Relaxed structures: P3121 Te(10-10) on C2/m Ga2O3(100)

2 cells of Te(10-10) on 3 of Ga2O3(100), with [0001] along [001]; the film is strained by +2.1% and −2.4% in the plane and +0.8% along its normal. The learned potential PET-MAD placed the film on the substrate, for up to three pairs of terminations. DFT then relaxed up to 6 Å on each side of the interface, with the rest of the substrate held and the rest of the film rigid, and the same atoms of each slab alone.

The interface (Ga48O72Te36), relaxed in r2SCAN+rVV10:
156
Lattice="0 5.807 0 -9.119 0 0 0 0 60.48" pbc="T T F"
O -7.601 1.219 7.131
O -4.562 1.219 7.131
O -1.522 1.219 7.131
O -7.599 4.522 7.149
O -4.56 4.522 7.149
O -1.52 4.522 7.149
Ga -6.081 5.777 7.408
Ga -3.042 5.777 7.408
Ga -0.002 5.777 7.408
Ga -7.6 2.866 8.009
Ga -4.56 2.866 8.009
Ga -1.52 2.866 8.009
O -6.08 2.854 9.07
O -3.04 2.854 9.07
O -0.001 2.854 9.07
O -6.079 5.8 9.299
O -3.04 5.8 9.299
O 0 5.8 9.299
Ga -7.599 5.769 10.313
Ga -4.559 5.769 10.313
Ga -1.52 5.769 10.313
Ga -6.081 2.958 11.019
Ga -3.042 2.958 11.019
Ga -0.002 2.958 11.019
O -7.6 1.573 11.224
O -4.561 1.573 11.224
O -1.521 1.573 11.224
O -7.601 4.153 11.154
O -4.561 4.153 11.154
O -1.522 4.153 11.154
O -6.079 2.749 13.043
O -3.04 2.749 13.043
O 0 2.749 13.043
O -6.079 0.141 13.131
O -3.04 0.141 13.131
O 0 0.141 13.131
Ga -7.599 1.353 13.211
Ga -4.559 1.353 13.211
Ga -1.52 1.353 13.211
Ga -6.079 4.341 14.018
Ga -3.04 4.341 14.018
Ga 0 4.341 14.018
O -7.599 1.485 15.141
O -4.559 1.485 15.141
O -1.52 1.485 15.141
O -7.599 4.299 15.057
O -4.559 4.299 15.057
O -1.52 4.299 15.057
Ga -6.079 1.442 16.18
Ga -3.04 1.442 16.18
Ga 0 1.442 16.18
Ga -7.599 4.431 16.987
Ga -4.559 4.431 16.987
Ga -1.52 4.431 16.987
O -6.079 5.643 17.067
O -3.04 5.643 17.067
O 0 5.643 17.067
O -6.079 3.035 17.155
O -3.04 3.035 17.155
O 0 3.035 17.155
O -7.599 4.206 18.984
O -4.559 4.206 18.984
O -1.52 4.206 18.984
O -7.599 1.599 19.072
O -4.559 1.599 19.072
O -1.52 1.599 19.072
Ga -6.079 2.811 19.152
Ga -3.04 2.811 19.152
Ga 0 2.811 19.152
Ga -7.599 5.799 19.96
Ga -4.559 5.799 19.96
Ga -1.52 5.799 19.96
O -6.079 5.756 20.998
O -3.04 5.756 20.998
O 0 5.756 20.998
O -6.079 2.943 21.082
O -3.04 2.943 21.082
O 0 2.943 21.082
Ga -7.599 2.9 22.121
Ga -4.559 2.9 22.121
Ga -1.52 2.9 22.121
Ga -6.079 0.081 22.929
Ga -3.04 0.081 22.929
Ga 0 0.081 22.929
O -7.599 1.293 23.009
O -4.559 1.293 23.009
O -1.52 1.293 23.009
O -7.599 4.492 23.097
O -4.559 4.492 23.097
O -1.52 4.492 23.097
O -6.079 5.666 24.921
O -3.043 5.665 24.919
O 0.001 5.664 24.919
O -6.079 3.084 24.994
O -3.043 3.085 24.988
O 0.001 3.086 24.992
Ga -7.599 4.282 25.105
Ga -4.56 4.282 25.107
Ga -1.522 4.28 25.106
Ga -9.116 1.469 25.831
Ga -6.079 1.469 25.838
Ga -3.045 1.47 25.828
O -1.523 1.437 26.838
O -7.598 1.434 26.853
O -4.559 1.441 26.857
O -7.597 4.383 27.056
O -4.558 4.381 27.059
O -1.524 4.381 27.054
Ga -6.079 4.369 28.109
Ga -3.04 4.375 28.119
Ga -0.002 4.365 28.103
Ga -7.604 1.463 28.748
Ga -1.524 1.467 28.723
Ga -4.551 1.473 28.751
O -6.079 0.211 28.995
O -3.035 0.214 28.992
O -0.006 0.206 28.981
O -6.085 2.717 28.983
O -3.032 2.724 28.982
O -0.003 2.708 28.954
Te -5.396 4.622 31.707
Te -0.796 4.645 31.71
Te -8.176 0.822 32.632
Te -3.668 0.804 32.611
Te -5.438 2.721 33.743
Te -0.873 2.739 33.724
Te -7.736 4.674 35.592
Te -3.177 4.674 35.593
Te -5.951 0.799 36.626
Te -1.391 0.799 36.626
Te -7.738 2.74 37.67
Te -3.179 2.74 37.67
Te -5.473 4.672 39.484
Te -0.913 4.672 39.484
Te -8.23 0.799 40.526
Te -3.671 0.799 40.526
Te -5.458 2.74 41.571
Te -0.899 2.74 41.571
Te -7.753 4.672 43.384
Te -3.193 4.672 43.384
Te -5.951 0.799 44.426
Te -1.391 0.799 44.426
Te -7.738 2.74 45.471
Te -3.179 2.74 45.471
Te -5.473 4.672 47.285
Te -0.913 4.672 47.285
Te -8.23 0.799 48.327
Te -3.671 0.799 48.327
Te -5.46 2.743 49.357
Te -0.9 2.743 49.357
Te -7.743 4.737 51.256
Te -3.184 4.737 51.256
Te -5.965 0.852 52.382
Te -1.405 0.852 52.382
Te -7.668 2.824 53.314
Te -3.108 2.824 53.314

The strained slab of P3121 Te(10-10) alone (Te36), relaxed in r2SCAN+rVV10:
36
Lattice="0 5.807 0 -9.119 0 0 0 0 35.84" pbc="T T F"
Te -5.406 4.603 7.116
Te -0.847 4.603 7.115
Te -8.248 0.766 8.075
Te -3.688 0.767 8.075
Te -5.475 2.691 9.152
Te -0.915 2.691 9.152
Te -7.764 4.676 11.034
Te -3.205 4.676 11.034
Te -5.983 0.81 12.07
Te -1.424 0.81 12.07
Te -7.771 2.75 13.115
Te -3.211 2.75 13.115
Te -5.505 4.682 14.929
Te -0.946 4.682 14.929
Te -8.263 0.81 15.97
Te -3.704 0.81 15.97
Te -5.491 2.75 17.015
Te -0.931 2.75 17.015
Te -7.785 4.682 18.829
Te -3.226 4.682 18.829
Te -5.983 0.81 19.871
Te -1.424 0.81 19.871
Te -7.771 2.75 20.915
Te -3.211 2.75 20.915
Te -5.505 4.682 22.729
Te -0.946 4.682 22.729
Te -8.263 0.81 23.771
Te -3.704 0.81 23.771
Te -5.492 2.754 24.801
Te -0.933 2.754 24.801
Te -7.776 4.748 26.701
Te -3.216 4.748 26.701
Te -5.998 0.863 27.826
Te -1.438 0.863 27.826
Te -7.7 2.834 28.759
Te -3.141 2.834 28.759
